Relaxed point defects in Mg2MoWN4 (P-6m2)

Each is one defect in a periodic cell, named by the atoms that it adds and removes. Nearby atoms may have rearranged, and its site needn't be the most stable one. Unless it was free, the lattice is the bulk crystal's, which may come from another functional.

One interstitial H atom (HMg14Mo7N28W7, net moment 0.6 μB), relaxed in r2SCAN with the lattice free:
57
Lattice="5.8403 5.0579 0 1.4601 -7.5868 0 0 0 -10.5482" pbc="T T T"
N 1.463 -5.875 -9.258
N 2.921 -3.371 -9.27
N 5.818 -3.382 -9.258
N 1.481 -0.857 -9.258
N 4.372 -0.838 -9.265
N 2.928 1.693 -9.265
N 5.842 1.677 -9.265
Mg 2.918 -5.053 -7.921
Mg 1.465 -2.528 -7.921
Mg 4.379 -2.532 -7.921
Mg 0 0.001 -7.93
Mg 2.92 -0.001 -7.919
Mg 5.843 0.001 -7.919
Mg 4.379 2.532 -7.919
N 1.46 -4.212 -6.578
N 4.379 -4.215 -6.578
N 2.922 -1.686 -6.578
N 5.841 -1.686 -6.579
N 1.46 0.844 -6.579
N 4.381 0.844 -6.579
N 5.841 3.373 -6.579
W 1.461 -5.9 -5.282
W 2.921 -3.371 -5.282
W 5.841 -3.371 -5.282
W 1.461 -0.842 -5.282
W 4.382 -0.842 -5.282
W 2.92 1.686 -5.282
W 5.841 1.688 -5.282
N 1.46 -4.212 -3.987
N 4.379 -4.215 -3.987
N 2.922 -1.686 -3.987
N 5.841 -1.686 -3.986
N 1.46 0.844 -3.986
N 4.381 0.844 -3.986
N 5.841 3.373 -3.986
Mg 2.918 -5.053 -2.644
Mg 1.465 -2.528 -2.644
Mg 4.379 -2.532 -2.644
Mg 0 0.001 -2.635
Mg 2.92 -0.001 -2.646
Mg 5.843 0.001 -2.646
Mg 4.379 2.532 -2.646
N 1.463 -5.875 -1.306
N 2.921 -3.371 -1.295
N 5.818 -3.382 -1.306
N 1.481 -0.857 -1.306
N 4.372 -0.838 -1.3
N 2.928 1.693 -1.3
N 5.842 1.677 -1.3
Mo 1.462 -4.207 -0.008
Mo 4.374 -4.216 -0.008
Mo 2.926 -1.689 -0.008
Mo 5.791 -1.654 -0.008
H 0 0.001 -0.008
Mo 4.381 0.844 -0.008
Mo 1.512 0.872 -0.008
Mo 5.839 3.314 -0.008
